Relaxed structures from a DFT study of an adlayer of Me-amd on Al/Rh-terminated RhAl(110)

They can include metastable forms and reference structures, such as a clean host or a free molecule. Learned potentials proposed many of the starting structures, and made any amorphous part.

A slab (Al56C24H54N12Rh56), relaxed in rev-vdW-DF2 with the first 56 atoms held:
202
Lattice="14.6469 0 0 -4.8823 12.0831 0 0 0 27.5" pbc="T T F"
Al 3.662 0 6
Al 10.985 0 6
Rh 1.221 0.863 6
Rh 8.544 0.863 6
Al 6.103 1.726 6
Al 13.426 1.726 6
Rh 3.662 2.589 6
Rh 10.985 2.589 6
Al 1.221 3.452 6
Al 8.544 3.452 6
Rh -1.221 4.315 6
Rh 6.103 4.315 6
Al 3.662 5.178 6
Al 10.985 5.178 6
Rh 1.221 6.042 6
Rh 8.544 6.042 6
Al -1.221 6.905 6
Al 6.103 6.905 6
Rh 3.662 7.768 6
Rh 10.985 7.768 6
Al 1.221 8.631 6
Al 8.544 8.631 6
Rh -1.221 9.494 6
Rh 6.103 9.494 6
Al -3.662 10.357 6
Al 3.662 10.357 6
Rh 1.221 11.22 6
Rh 8.544 11.22 6
Al 0 0 8.114
Al 7.323 0 8.114
Rh 4.882 0.863 8.114
Rh 12.206 0.863 8.114
Al 2.441 1.726 8.114
Al 9.765 1.726 8.114
Rh 0 2.589 8.114
Rh 7.323 2.589 8.114
Al 4.882 3.452 8.114
Al 12.206 3.452 8.114
Rh 2.441 4.315 8.114
Rh 9.765 4.315 8.114
Al 0 5.178 8.114
Al 7.323 5.178 8.114
Rh -2.441 6.042 8.114
Rh 4.882 6.042 8.114
Al 2.441 6.905 8.114
Al 9.765 6.905 8.114
Rh 0 7.768 8.114
Rh 7.323 7.768 8.114
Al -2.441 8.631 8.114
Al 4.882 8.631 8.114
Rh 2.441 9.494 8.114
Rh 9.765 9.494 8.114
Al 0 10.357 8.114
Al 7.323 10.357 8.114
Rh -2.441 11.22 8.114
Rh 4.882 11.22 8.114
Rh 1.24 0.84 10.17
Rh 8.564 0.84 10.17
Al 6.084 1.734 10.245
Al 13.407 1.734 10.245
Rh 3.671 2.602 10.224
Rh 10.994 2.602 10.224
Al 1.236 3.46 10.233
Al 8.559 3.46 10.233
Rh -1.229 4.295 10.184
Rh 6.094 4.295 10.184
Rh 1.247 6.026 10.191
Rh 8.571 6.026 10.192
Al -1.228 6.905 10.204
Al 6.096 6.905 10.205
Rh 3.669 7.763 10.227
Rh 10.993 7.763 10.227
Al 1.231 8.622 10.19
Al 8.554 8.622 10.19
Rh -1.254 9.515 10.195
Rh 6.069 9.515 10.195
Al -3.647 10.352 10.23
Al 3.677 10.352 10.231
Rh 1.2 11.249 10.159
Rh 8.523 11.249 10.159
Al 3.656 0.006 10.281
Al 10.979 0.006 10.28
Al 3.657 5.171 10.261
Al 10.98 5.17 10.261
Rh 0.032 2.563 12.201
Rh 7.355 2.564 12.201
Rh -2.405 6.013 12.216
Rh 4.918 6.014 12.216
Rh 0.013 7.768 12.151
Rh 7.336 7.768 12.151
Rh 2.424 9.521 12.176
Rh 9.748 9.521 12.176
Al 2.468 1.726 12.306
Al 9.791 1.726 12.306
Al -0.006 5.165 12.27
Al 7.317 5.165 12.27
Al -0.011 10.339 12.256
Al 7.312 10.339 12.256
Al 2.439 12.079 12.273
Al 9.763 12.079 12.273
Rh 4.929 0.832 12.37
Rh 12.252 0.831 12.37
Rh 2.442 4.304 12.369
Rh 9.766 4.304 12.37
Rh -2.501 11.227 12.383
Rh 4.823 11.226 12.383
Al 2.466 6.896 12.497
Al 9.79 6.896 12.496
Al -2.387 8.643 12.587
Al 4.937 8.643 12.591
Al 4.865 3.408 12.665
Al 12.189 3.407 12.668
H 2.401 9.037 14.339
H 9.729 9.039 14.337
N 2.178 6.96 14.422
N 9.501 6.962 14.42
N 12.532 0.849 14.518
N 5.208 0.853 14.518
N 2.031 4.661 14.482
N 9.36 4.662 14.484
H -1.491 6.824 14.514
H 5.853 6.835 14.522
N -2.132 8.788 14.535
N 5.19 8.791 14.539
N -2.688 11.03 14.53
N 4.632 11.033 14.53
N 5.115 3.165 14.595
N 12.44 3.161 14.597
H 1.267 0.81 14.707
H 8.597 0.818 14.702
H -0.04 10.889 14.744
H 7.282 10.885 14.743
H 0.835 2.964 14.826
H 4.637 5.166 14.764
H 11.956 5.16 14.773
H 8.159 2.973 14.851
H 2.582 2.737 15.07
H 9.909 2.735 15.056
C 1.938 5.828 15.107
C 9.262 5.831 15.106
C 2.079 8.26 15.071
C 9.403 8.262 15.069
C 5.331 1.983 15.199
C 12.657 1.978 15.199
C 1.752 3.441 15.223
C 9.088 3.444 15.229
C -2.38 9.926 15.2
C 4.936 9.93 15.203
H 1.618 11.363 15.159
H 8.94 11.357 15.159
C 0.558 11.68 15.217
C 7.881 11.676 15.216
C 1.88 0.131 15.314
C 9.203 0.136 15.312
C -1.751 7.591 15.263
C 5.577 7.598 15.27
C 5.071 4.376 15.394
C 12.396 4.37 15.399
H 1.048 8.521 15.366
H 8.371 8.526 15.36
H 2.797 0.678 15.605
H 10.121 0.678 15.608
H -1.248 4.715 15.718
H 6.073 4.718 15.717
H -2.567 7.191 15.896
H 4.759 7.186 15.893
H -0.857 7.735 15.897
H 6.461 7.752 15.913
H 2.742 8.351 15.95
H 10.062 8.352 15.949
H -3.575 11.986 16.23
H 3.741 11.995 16.226
H 1.629 3.589 16.308
H 8.992 3.591 16.317
H 4.428 4.276 16.288
H 11.758 4.266 16.297
H 0.264 11.713 16.28
H 7.586 11.708 16.279
C 1.556 5.904 16.573
C 8.876 5.908 16.571
C 5.733 1.964 16.661
C 13.064 1.958 16.661
C -2.309 9.956 16.714
C 4.995 9.961 16.717
H 6.501 1.201 16.846
H 13.827 1.191 16.844
H 0.585 5.42 16.755
H 7.918 5.4 16.756
H 1.48 6.94 16.914
H 8.771 6.945 16.903
H -1.168 2.924 16.968
H 6.14 2.932 16.972
H -1.827 9.061 17.119
H 5.44 9.052 17.131
H -3.32 10.015 17.15
H 3.982 10.058 17.142
H -1.755 10.836 17.068
H 5.576 10.823 17.074
H 2.301 5.395 17.204
H 9.634 5.426 17.207
H 4.873 1.737 17.315
H 12.205 1.739 17.318

A slab (Al56C28H63N14Rh56), relaxed in rev-vdW-DF2 with the first 56 atoms held:
217
Lattice="14.6469 0 0 -4.8823 12.0831 0 0 0 27.5" pbc="T T F"
Al 3.662 0 6
Al 10.985 0 6
Rh 1.221 0.863 6
Rh 8.544 0.863 6
Al 6.103 1.726 6
Al 13.426 1.726 6
Rh 3.662 2.589 6
Rh 10.985 2.589 6
Al 1.221 3.452 6
Al 8.544 3.452 6
Rh -1.221 4.315 6
Rh 6.103 4.315 6
Al 3.662 5.178 6
Al 10.985 5.178 6
Rh 1.221 6.042 6
Rh 8.544 6.042 6
Al -1.221 6.905 6
Al 6.103 6.905 6
Rh 3.662 7.768 6
Rh 10.985 7.768 6
Al 1.221 8.631 6
Al 8.544 8.631 6
Rh -1.221 9.494 6
Rh 6.103 9.494 6
Al -3.662 10.357 6
Al 3.662 10.357 6
Rh 1.221 11.22 6
Rh 8.544 11.22 6
Al 0 0 8.114
Al 7.323 0 8.114
Rh 4.882 0.863 8.114
Rh 12.206 0.863 8.114
Al 2.441 1.726 8.114
Al 9.765 1.726 8.114
Rh 0 2.589 8.114
Rh 7.323 2.589 8.114
Al 4.882 3.452 8.114
Al 12.206 3.452 8.114
Rh 2.441 4.315 8.114
Rh 9.765 4.315 8.114
Al 0 5.178 8.114
Al 7.323 5.178 8.114
Rh -2.441 6.042 8.114
Rh 4.882 6.042 8.114
Al 2.441 6.905 8.114
Al 9.765 6.905 8.114
Rh 0 7.768 8.114
Rh 7.323 7.768 8.114
Al -2.441 8.631 8.114
Al 4.882 8.631 8.114
Rh 2.441 9.494 8.114
Rh 9.765 9.494 8.114
Al 0 10.357 8.114
Al 7.323 10.357 8.114
Rh -2.441 11.22 8.114
Rh 4.882 11.22 8.114
Rh 1.219 0.897 10.186
Rh 8.541 0.851 10.171
Al 13.435 1.753 10.228
Rh 3.678 2.556 10.209
Rh 11.009 2.581 10.173
Al 1.202 3.45 10.211
Al 8.532 3.457 10.194
Rh -1.226 4.325 10.233
Rh 6.106 4.305 10.223
Al 3.671 5.162 10.18
Al 11.014 5.189 10.214
Rh 1.203 6.031 10.164
Rh 8.527 6.059 10.183
Al -1.237 6.904 10.247
Al 6.112 6.922 10.24
Rh 11.008 7.749 10.191
Rh 3.68 7.788 10.164
Al 1.194 8.649 10.218
Rh -1.228 9.495 10.217
Al -3.642 10.344 10.23
Al 3.679 10.354 10.249
Rh 1.202 11.238 10.185
Rh 8.527 11.207 10.17
Al -1.206 12.074 10.246
Al 6.093 1.727 10.255
Al 8.529 8.632 10.256
Rh 6.107 9.491 10.261
Al 6.108 12.051 10.255
Rh 9.812 4.293 12.141
Rh 12.268 0.839 12.203
Al 9.767 1.698 12.205
Rh 2.43 4.298 12.15
Rh 4.854 6.05 12.159
Al 2.444 6.92 12.157
Rh -0.045 7.762 12.21
Rh 2.422 9.49 12.206
Rh 9.775 9.493 12.217
Rh -2.373 11.21 12.234
Al 9.765 12.054 12.194
Rh 4.909 0.808 12.346
Rh 0.028 2.613 12.319
Rh 7.381 2.551 12.252
Al 9.8 6.921 12.28
Al 2.42 12.057 12.295
Al 2.401 1.664 12.448
Al 4.846 3.433 12.424
Al 7.365 5.142 12.391
Rh 12.189 6.065 12.351
Rh 7.34 7.678 12.376
Rh 4.866 11.253 12.375
Al 12.207 3.409 12.519
Al 0.046 5.219 12.496
Al 4.908 8.618 12.56
Al 7.3 10.338 12.645
Al -2.417 8.691 12.775
Al -0.024 10.259 12.771
N 2.395 0.483 14.243
H 9.292 3.7 14.25
N 7.268 4.054 14.192
N 4.988 4.234 14.287
H 2.977 4.712 14.291
N 0.044 6.175 14.316
H 0.3 0.312 14.351
H 10.268 1.935 14.413
N 12.261 2.546 14.356
H 2.082 6.625 14.389
N 4.648 0.955 14.467
N -0.099 2.795 14.471
N -2.222 5.797 14.468
N 7.121 7.457 14.52
N 4.94 8.211 14.482
H 2.962 8.802 14.479
N 4.975 11.412 14.549
H 1.956 2.963 14.65
H 10.66 4.767 14.567
H 8.937 6.457 14.628
N 7.152 10.619 14.595
H 8.09 0.424 14.652
H 6.492 1.859 14.7
H 9.133 10.051 14.664
N -2.247 8.948 14.768
N -0.127 9.901 14.751
C 6.147 4.234 14.925
H 10.446 8.316 14.858
H 1.757 10.732 14.867
C 1.19 0.072 14.954
C 3.492 0.693 15.029
C 8.455 3.723 14.963
C 3.809 4.653 15.018
C 11.099 2.115 15.103
C 13.402 2.612 15.088
C -1.075 5.987 15.071
C 1.209 6.628 15.053
H -3.678 11.074 15.131
C 6.016 7.791 15.165
C 3.751 8.556 15.22
C 6.05 11.037 15.231
C 5.717 1.417 15.334
C 1.069 3.13 15.26
C 11.305 5.316 15.252
C 8.259 7.006 15.291
C 3.92 12.028 15.332
H 8.371 2.718 15.409
H 1.073 7.659 15.405
C -1.168 9.39 15.415
C 8.346 10.372 15.37
H 1.063 4.19 15.547
H 3.938 5.652 15.466
C 1.028 10.269 15.54
H 11.297 1.169 15.605
C -3.407 8.598 15.56
H 10.708 6.132 15.68
H 8.824 7.835 15.74
H 3.523 3.936 15.811
H 8.689 4.442 15.765
H 1.026 0.594 15.91
H 6.185 0.605 15.908
H 10.748 2.846 15.855
H 1.48 5.994 15.921
H 3.381 7.737 15.864
H 3.882 9.448 15.852
H 8.705 11.275 15.899
H 9.176 0.732 16.015
H 1.523 9.405 16.017
H 3.362 11.313 15.964
H 5.355 2.157 16.057
H 11.604 4.646 16.072
H 7.998 6.324 16.114
H 8.227 9.572 16.122
H 1.173 2.532 16.179
H 11.417 7.751 16.241
H -3.784 9.436 16.177
C 6.234 4.348 16.428
H 0.785 10.974 16.351
C 3.373 0.709 16.54
C 13.314 2.414 16.589
C -0.958 5.96 16.579
H 6.774 5.247 16.744
C 5.904 7.725 16.677
H 13.149 1.345 16.808
H 6.795 3.494 16.835
C 6.037 11.102 16.752
H 2.608 0.017 16.904
H 3.1 1.717 16.898
H 5.246 4.366 16.898
H -0.485 5.027 16.925
H -0.329 6.781 16.936
C -1.1 9.324 16.931
H 4.324 0.446 17.017
H 12.467 2.96 17.026
H 5.266 6.884 16.989
H 11.094 0.042 17.124
H -0.428 2.724 17.117
H -1.933 6.046 17.072
H 5.421 8.629 17.063
H 6.873 7.625 17.177
H 6.806 10.462 17.196
H 5.061 10.796 17.152
H -0.127 8.93 17.258
H -1.883 8.696 17.361
H -1.19 10.325 17.375

A slab (Al56C28H63N14Rh56), relaxed in rev-vdW-DF2 with the first 56 atoms held:
217
Lattice="14.6469 0 0 -4.8823 12.0831 0 0 0 27.5" pbc="T T F"
Al 3.662 0 6
Al 10.985 0 6
Rh 1.221 0.863 6
Rh 8.544 0.863 6
Al 6.103 1.726 6
Al 13.426 1.726 6
Rh 3.662 2.589 6
Rh 10.985 2.589 6
Al 1.221 3.452 6
Al 8.544 3.452 6
Rh -1.221 4.315 6
Rh 6.103 4.315 6
Al 3.662 5.178 6
Al 10.985 5.178 6
Rh 1.221 6.042 6
Rh 8.544 6.042 6
Al -1.221 6.905 6
Al 6.103 6.905 6
Rh 3.662 7.768 6
Rh 10.985 7.768 6
Al 1.221 8.631 6
Al 8.544 8.631 6
Rh -1.221 9.494 6
Rh 6.103 9.494 6
Al -3.662 10.357 6
Al 3.662 10.357 6
Rh 1.221 11.22 6
Rh 8.544 11.22 6
Al 0 0 8.114
Al 7.323 0 8.114
Rh 4.882 0.863 8.114
Rh 12.206 0.863 8.114
Al 2.441 1.726 8.114
Al 9.765 1.726 8.114
Rh 0 2.589 8.114
Rh 7.323 2.589 8.114
Al 4.882 3.452 8.114
Al 12.206 3.452 8.114
Rh 2.441 4.315 8.114
Rh 9.765 4.315 8.114
Al 0 5.178 8.114
Al 7.323 5.178 8.114
Rh -2.441 6.042 8.114
Rh 4.882 6.042 8.114
Al 2.441 6.905 8.114
Al 9.765 6.905 8.114
Rh 0 7.768 8.114
Rh 7.323 7.768 8.114
Al -2.441 8.631 8.114
Al 4.882 8.631 8.114
Rh 2.441 9.494 8.114
Rh 9.765 9.494 8.114
Al 0 10.357 8.114
Al 7.323 10.357 8.114
Rh -2.441 11.22 8.114
Rh 4.882 11.22 8.114
Al 11.001 0.001 10.232
Rh 1.217 0.867 10.173
Rh 8.511 0.885 10.198
Rh 3.68 2.567 10.168
Rh 11.02 2.576 10.181
Al 8.531 3.442 10.223
Rh 6.125 4.305 10.205
Al 3.662 5.177 10.219
Al 11 5.162 10.178
Rh 1.213 6.031 10.19
Rh 8.527 6.03 10.152
Al -1.216 6.906 10.207
Al 6.083 6.895 10.235
Rh 3.687 7.744 10.186
Rh 11 7.789 10.161
Al 1.216 8.646 10.206
Al 8.507 8.642 10.199
Rh -1.235 9.525 10.229
Rh 6.101 9.483 10.212
Al -3.667 10.357 10.215
Al 3.67 10.359 10.206
Rh 8.503 11.251 10.186
Al 6.105 1.729 10.304
Al 13.429 1.741 10.274
Al 1.2 3.447 10.252
Rh -1.191 4.293 10.256
Rh 1.202 11.254 10.257
Al -1.224 12.072 10.287
Al 9.789 1.752 12.236
Rh 2.431 4.306 12.213
Rh 9.763 4.331 12.154
Rh 12.146 6.102 12.156
Al 9.75 6.933 12.163
Rh -0.017 7.778 12.178
Rh 7.265 7.751 12.195
Rh 2.49 9.465 12.176
Rh 9.683 9.51 12.157
Rh 4.91 11.234 12.167
Al 2.405 1.755 12.277
Al 4.896 3.478 12.278
Rh 4.831 6.059 12.309
Al 2.439 6.928 12.285
Rh -2.574 11.241 12.321
Al 9.71 12.073 12.27
Al 7.322 0.069 12.434
Rh 4.789 0.926 12.391
Rh 12.219 0.923 12.375
Rh -0.019 2.54 12.398
Rh 7.33 2.692 12.399
Al 12.25 3.537 12.532
Al 7.356 5.245 12.485
Al -2.49 8.665 12.521
Al -0.017 10.394 12.498
Al 0.014 5.194 12.58
Al 4.919 8.66 12.719
Al 7.265 10.312 12.664
H 2.921 10.039 14.233
N 7.754 0.031 14.324
N 7.28 6.309 14.286
H 0.075 8.374 14.317
H 10.237 3.708 14.362
N 12.211 4.38 14.388
N 5.07 5.654 14.428
H 9.347 6.587 14.397
N -2.902 8.758 14.437
N 0.115 10.442 14.436
N -2.824 11.049 14.446
N 4.822 0.657 14.524
N 12.366 1.127 14.497
N 7.776 2.322 14.497
H 3.333 4.509 14.499
H 11.712 6.703 14.471
H 2.219 1.021 14.613
N -0.246 2.283 14.577
N -0.351 5.409 14.552
N 7.236 9.924 14.622
H 9.139 10.773 14.645
H 1.407 6.501 14.729
N 5.182 8.809 14.728
H 5.825 11.95 14.666
H 5.303 2.659 14.794
H 1.508 3.383 14.79
H 8.04 4.342 14.847
H 3.332 7.876 14.907
C 6.184 5.992 15.039
C 8.461 6.711 15.037
C 3.055 10.851 14.983
C 7.868 1.131 15.07
C 10.965 4.109 15.094
C -1.454 4.936 15.125
C 0.199 9.162 15.097
C -2.962 9.92 15.107
C 0.036 11.577 15.149
C 1.879 0.173 15.209
C 11.161 0.713 15.197
H 10.414 1.525 15.183
C 13.363 1.695 15.185
C 3.979 5.069 15.199
C -2.911 7.536 15.193
C 4.744 1.871 15.312
H 8.414 7.769 15.332
C 6.236 9.375 15.328
H 0.812 0.332 15.431
H 3.699 2.216 15.413
C 0.777 2.883 15.435
C 7.853 3.437 15.415
C 0.652 6.052 15.388
C 8.422 10.334 15.355
H 4.071 10.76 15.386
H 10.521 5.017 15.531
C 4.118 8.269 15.567
H 1.176 8.973 15.582
H 3.348 5.833 15.675
H -2.001 7.428 15.809
H -0.598 8.998 15.842
H 8.933 9.481 15.835
H 2.325 10.67 15.786
H 11.077 3.365 15.902
H 8.651 6.1 15.937
H 10.859 7.431 15.858
H 6.898 3.549 15.958
H 4.327 4.373 15.979
H 0.228 6.858 16.005
H 1.311 2.162 16.073
H 0.366 3.632 16.122
H 1.176 5.351 16.061
H 8.207 11.074 16.14
H 2.438 0.191 16.16
H 11.32 0.417 16.249
H 8.652 3.337 16.17
H 4.46 7.449 16.206
H 3.652 9.014 16.231
H 5.162 1.778 16.33
C 6.301 6.012 16.549
C 8.115 1.034 16.567
C -1.66 5.031 16.624
C -3.191 9.935 16.607
C 13.32 1.624 16.709
C 0.085 11.518 16.667
H 9.094 1.458 16.836
C 6.306 9.473 16.84
H 8.099 0.002 16.927
H 7.045 5.293 16.919
H 12.083 5.607 16.865
H 6.64 7 16.881
H -3.905 10.72 16.892
H 12.83 4.032 17.046
H 5.351 5.788 17.044
H -3.575 8.979 16.977
H 0.097 10.488 17.036
H 13.444 0.584 17.05
H 7.361 1.609 17.123
H 12.358 1.971 17.11
H -0.814 5.491 17.142
H -2.254 10.143 17.146
H 6.24 10.534 17.137
H -0.774 12.033 17.12
H 0.983 12.016 17.055
H -0.535 2.208 17.183
H 7.268 9.104 17.225
H 5.502 8.933 17.346

A slab (Al56C28H63N14Rh56), relaxed in rev-vdW-DF2 with the first 56 atoms held:
217
Lattice="14.6469 0 0 -4.8823 12.0831 0 0 0 27.5" pbc="T T F"
Al 3.662 0 6
Al 10.985 0 6
Rh 1.221 0.863 6
Rh 8.544 0.863 6
Al 6.103 1.726 6
Al 13.426 1.726 6
Rh 3.662 2.589 6
Rh 10.985 2.589 6
Al 1.221 3.452 6
Al 8.544 3.452 6
Rh -1.221 4.315 6
Rh 6.103 4.315 6
Al 3.662 5.178 6
Al 10.985 5.178 6
Rh 1.221 6.042 6
Rh 8.544 6.042 6
Al -1.221 6.905 6
Al 6.103 6.905 6
Rh 3.662 7.768 6
Rh 10.985 7.768 6
Al 1.221 8.631 6
Al 8.544 8.631 6
Rh -1.221 9.494 6
Rh 6.103 9.494 6
Al -3.662 10.357 6
Al 3.662 10.357 6
Rh 1.221 11.22 6
Rh 8.544 11.22 6
Al 0 0 8.114
Al 7.323 0 8.114
Rh 4.882 0.863 8.114
Rh 12.206 0.863 8.114
Al 2.441 1.726 8.114
Al 9.765 1.726 8.114
Rh 0 2.589 8.114
Rh 7.323 2.589 8.114
Al 4.882 3.452 8.114
Al 12.206 3.452 8.114
Rh 2.441 4.315 8.114
Rh 9.765 4.315 8.114
Al 0 5.178 8.114
Al 7.323 5.178 8.114
Rh -2.441 6.042 8.114
Rh 4.882 6.042 8.114
Al 2.441 6.905 8.114
Al 9.765 6.905 8.114
Rh 0 7.768 8.114
Rh 7.323 7.768 8.114
Al -2.441 8.631 8.114
Al 4.882 8.631 8.114
Rh 2.441 9.494 8.114
Rh 9.765 9.494 8.114
Al 0 10.357 8.114
Al 7.323 10.357 8.114
Rh -2.441 11.22 8.114
Rh 4.882 11.22 8.114
Rh 8.53 0.892 10.148
Al 10.998 0.013 10.203
Rh 1.23 0.82 10.185
Al 13.422 1.739 10.231
Al 6.098 1.754 10.245
Rh 3.68 2.596 10.172
Rh 11.007 2.58 10.178
Al 1.207 3.462 10.223
Rh -1.225 4.324 10.214
Al 11.002 5.174 10.222
Rh 1.206 6.053 10.19
Rh 8.492 6.066 10.209
Al -1.204 6.901 10.241
Rh 3.694 7.743 10.205
Rh 10.993 7.776 10.173
Al 1.208 8.617 10.219
Al 8.522 8.643 10.216
Rh -1.209 9.472 10.228
Rh 6.099 9.479 10.192
Al -3.65 10.347 10.219
Al 3.671 10.345 10.191
Rh 1.201 11.215 10.174
Rh 8.549 11.256 10.175
Al -1.227 12.047 10.225
Al 8.523 3.467 10.251
Rh 6.104 4.316 10.259
Al 3.683 5.172 10.252
Al 6.1 6.906 10.336
Rh 4.843 0.859 12.184
Al 2.449 1.724 12.206
Rh -0.036 2.586 12.197
Rh 2.444 4.296 12.215
Rh 9.788 4.33 12.2
Rh -2.374 6.038 12.225
Al 9.737 6.916 12.197
Rh 2.425 9.506 12.163
Rh 9.755 9.518 12.182
Rh 4.878 11.263 12.157
Al 2.456 12.075 12.211
Rh 12.181 0.914 12.3
Al 9.793 1.763 12.265
Al 2.424 6.876 12.281
Rh 0.026 7.729 12.332
Al 7.348 10.411 12.252
Rh -2.475 11.17 12.301
Rh 7.35 2.506 12.359
Rh 4.865 6.051 12.402
Rh 7.338 7.874 12.377
Al 0.046 0.055 12.494
Al -2.49 8.561 12.478
Al 0.002 10.372 12.532
Al 4.921 3.427 12.649
Al 7.308 5.188 12.572
Al 4.865 8.652 12.551
Al 12.235 3.52 12.732
Al -0.019 5.094 12.743
N 0.009 0.991 14.325
N -2.448 7.383 14.259
H 3.057 9.932 14.338
N 12.394 0.57 14.402
H 2.078 1.26 14.433
H 10.183 6.818 14.382
N -0.204 7.886 14.438
N 4.946 9.142 14.448
N -2.394 10.792 14.433
N -0.105 11.045 14.418
H 5.679 11.675 14.441
N 7.234 2.213 14.522
H 9.235 4.686 14.467
N 7.269 5.332 14.507
N 7.162 8.535 14.531
H 10.25 10.246 14.458
H 1.903 11.572 14.505
H 8.962 1.054 14.581
N 5.047 2.984 14.575
N 5.084 6.084 14.556
H 9.218 8.494 14.595
H 1.52 8.982 14.583
H 3.043 3.466 14.666
N 12.388 3.724 14.717
N -0.162 4.733 14.723
H 3.256 7.05 14.721
H 10.552 2.785 14.816
H 1.805 5.343 14.794
C 13.53 0.745 15.043
C 11.072 6.865 15.021
C -1.335 7.603 15.027
C 1.185 1.437 15.052
C 3.828 9.773 15.111
C -1.266 10.956 15.098
C 6.154 2.564 15.206
C 8.466 4.961 15.221
C 6.193 5.736 15.192
C 0.915 8.347 15.23
C 6.068 8.947 15.155
C -3.574 10.375 15.176
C 1.045 11.477 15.181
C 6.436 12.034 15.154
C 8.286 1.562 15.281
H 1.124 2.51 15.27
H 11.266 5.835 15.349
C 8.39 8.557 15.302
C 3.847 3.165 15.359
C -1.202 4.205 15.375
C 3.977 6.547 15.37
C 11.277 3.231 15.505
C 1.017 5.055 15.502
H 4.072 10.769 15.521
H 5.746 0.378 15.614
H 1.555 7.52 15.562
H -3.422 9.412 15.687
H 6.812 11.18 15.724
H 8.874 5.774 15.846
H 10.826 0.642 15.861
H 3.533 2.237 15.872
H 8.89 2.257 15.891
H 8.329 4.081 15.867
H 3.455 5.728 15.889
H 10.799 7.478 15.899
H 3.395 9.169 15.93
H 8.523 9.496 15.873
H -3.894 11.107 15.931
H 7.903 0.789 15.972
H 1.377 0.895 15.994
H 8.467 7.715 16.014
H 1.343 10.787 15.991
H 3.934 3.955 16.124
H 10.752 4.032 16.061
H 1.398 4.204 16.093
H 4.274 7.272 16.14
H 0.617 8.927 16.116
H 11.575 2.468 16.24
H 0.858 5.888 16.205
C 13.57 0.555 16.546
C -1.449 7.539 16.535
C -1.247 11.107 16.604
C 6.163 2.493 16.727
C 6.291 5.796 16.704
C 6.014 9.197 16.656
H -1.981 6.633 16.844
H 8.773 11.564 16.791
H 3.886 0.068 16.86
C -1.181 4.129 16.89
H -2.022 8.392 16.933
H 5.594 10.182 16.896
H 12.647 0.911 17.022
H -0.232 1.065 17.016
H 6.757 6.739 17.024
H -0.469 7.536 17.022
H 5.915 1.488 17.106
H 7.157 2.734 17.126
H 6.925 4.992 17.089
H 5.339 8.464 17.124
H 6.988 9.109 17.146
H -0.479 10.477 17.075
H -2.212 10.875 17.063
H -0.889 3.121 17.223
H 5.441 3.187 17.167
H 5.314 5.722 17.196
H 12.473 4.328 17.312
H -0.475 4.836 17.333
